Relaxed crystal structures

Mg14AlSn (P-6m2), relaxed in r2SCAN:
{"group": "P-6m2", "cell": {"a": 6.294, "c": 10.295}, "sites": [["Mg", "2g", 0, 0, 0.2497], ["Mg", "3j", 0.8341, 0.1659, 0], ["Mg", "3k", 0.8337, 0.1663, 0.5], ["Mg", "6n", 0.4994, 0.5006, 0.2456], ["Al", "1c", "1/3", "2/3", 0], ["Sn", "1d", "1/3", "2/3", 0.5]]}

Mg14GaAl (P-6m2), relaxed in r2SCAN:
{"group": "P-6m2", "cell": {"a": 6.256, "c": 10.157}, "sites": [["Mg", "2g", 0, 0, 0.2504], ["Mg", "3j", 0.8339, 0.1661, 0], ["Mg", "3k", 0.8335, 0.1665, 0.5], ["Mg", "6n", 0.4976, 0.5024, 0.2494], ["Ga", "1c", "1/3", "2/3", 0], ["Al", "1d", "1/3", "2/3", 0.5]]}

Mg14ZnGa (P-6m2), relaxed in r2SCAN:
{"group": "P-6m2", "cell": {"a": 6.25, "c": 10.077}, "sites": [["Mg", "2g", 0, 0, 0.2501], ["Mg", "3j", 0.8339, 0.1661, 0], ["Mg", "3k", 0.8337, 0.1663, 0.5], ["Mg", "6n", 0.4971, 0.5029, 0.2488], ["Zn", "1c", "1/3", "2/3", 0], ["Ga", "1d", "1/3", "2/3", 0.5]]}

Mg14AlBi (P-6m2), relaxed in r2SCAN:
{"group": "P-6m2", "cell": {"a": 6.337, "c": 10.349}, "sites": [["Mg", "2g", 0, 0, 0.2503], ["Mg", "3j", 0.8346, 0.1654, 0], ["Mg", "3k", 0.8333, 0.1667, 0.5], ["Mg", "6n", 0.5007, 0.4993, 0.2418], ["Al", "1c", "1/3", "2/3", 0], ["Bi", "1d", "1/3", "2/3", 0.5]]}

Mg14InBi (P-6m2), relaxed in r2SCAN:
{"group": "P-6m2", "cell": {"a": 6.378, "c": 10.414}, "sites": [["Mg", "2g", 0, 0, 0.2506], ["Mg", "3j", 0.8342, 0.1658, 0], ["Mg", "3k", 0.8338, 0.1662, 0.5], ["Mg", "6n", 0.5027, 0.4973, 0.2458], ["In", "1c", "1/3", "2/3", 0], ["Bi", "1d", "1/3", "2/3", 0.5]]}

Mg3Al (P63/mmc), relaxed in r2SCAN:
{"group": "P6_3/mmc", "cell": {"a": 6.155, "c": 5.023}, "sites": [["Mg", "6h", 0.8304, 0.6608, 0.25], ["Al", "2c", "1/3", "2/3", 0.25]]}

Mg3Zn (P63/mmc), relaxed in r2SCAN:
{"group": "P6_3/mmc", "cell": {"a": 6.137, "c": 4.806}, "sites": [["Mg", "6h", 0.8287, 0.6574, 0.25], ["Zn", "2c", "1/3", "2/3", 0.25]]}

Mg3In (P63/mmc), relaxed in r2SCAN:
{"group": "P6_3/mmc", "cell": {"a": 6.301, "c": 5.173}, "sites": [["Mg", "6h", 0.833, 0.666, 0.25], ["In", "2c", "1/3", "2/3", 0.25]]}

Mg7Sn (P-6m2), relaxed in r2SCAN:
{"group": "P-6m2", "cell": {"a": 6.338, "c": 5.186}, "sites": [["Mg", "1a", 0, 0, 0], ["Mg", "3j", 0.5015, 0.4985, 0], ["Mg", "3k", 0.8341, 0.1659, 0.5], ["Sn", "1d", "1/3", "2/3", 0.5]]}

Mg14AlBi (P-6m2), relaxed in LDA:
{"group": "P-6m2", "cell": {"a": 6.253, "c": 10.197}, "sites": [["Mg", "2g", 0, 0, 0.2509], ["Mg", "3j", 0.8349, 0.1651, 0], ["Mg", "3k", 0.8333, 0.1667, 0.5], ["Mg", "6n", 0.5009, 0.4991, 0.2419], ["Al", "1c", "1/3", "2/3", 0], ["Bi", "1d", "1/3", "2/3", 0.5]]}

Mg3In (P63/mmc), relaxed in LDA:
{"group": "P6_3/mmc", "cell": {"a": 6.194, "c": 5.096}, "sites": [["Mg", "6h", 0.8327, 0.6654, 0.25], ["In", "2c", "1/3", "2/3", 0.25]]}
